Relaxed crystal structures

YbRe2 (P63/mmc), relaxed in r2SCAN:
{"group": "P6_3/mmc", "cell": {"a": 5.359, "c": 8.698}, "sites": [["Yb", "4f", "1/3", "2/3", 0.0624], ["Re", "2a", 0, 0, 0], ["Re", "6h", 0.8288, 0.6576, 0.25]]}

YbIr2 (Fd-3m), relaxed in r2SCAN:
{"group": "Fd-3m", "origin": 2, "cell": {"a": 7.498}, "sites": [["Yb", "8b", 0.375, 0.375, 0.375], ["Ir", "16c", 0, 0, 0]]}

YbOs2 (P63/mmc), relaxed in r2SCAN:
{"group": "P6_3/mmc", "cell": {"a": 5.261, "c": 8.734}, "sites": [["Yb", "4f", "1/3", "2/3", 0.0663], ["Os", "2a", 0, 0, 0], ["Os", "6h", 0.8276, 0.6552, 0.25]]}

YbOs2 (P63/mmc), no spin, relaxed in r2SCAN:
{"group": "P6_3/mmc", "cell": {"a": 5.267, "c": 8.701}, "sites": [["Yb", "4f", "1/3", "2/3", 0.0664], ["Os", "2a", 0, 0, 0], ["Os", "6h", 0.8275, 0.655, 0.25]]}

YbC2 (I4/mmm), relaxed in r2SCAN:
{"group": "I4/mmm", "cell": {"a": 3.682, "c": 6.177}, "sites": [["Yb", "2a", 0, 0, 0], ["C", "4e", 0, 0, 0.397]]}

YbBe2 (Fd-3m), relaxed in r2SCAN:
{"group": "Fd-3m", "origin": 2, "cell": {"a": 7.046}, "sites": [["Yb", "8b", 0.375, 0.375, 0.375], ["Be", "16c", 0, 0, 0]]}

LuB2 (P6/mmm), no spin, relaxed in r2SCAN:
{"group": "P6/mmm", "cell": {"a": 3.23, "c": 3.691}, "sites": [["Lu", "1a", 0, 0, 0], ["B", "2d", "1/3", "2/3", 0.5]]}
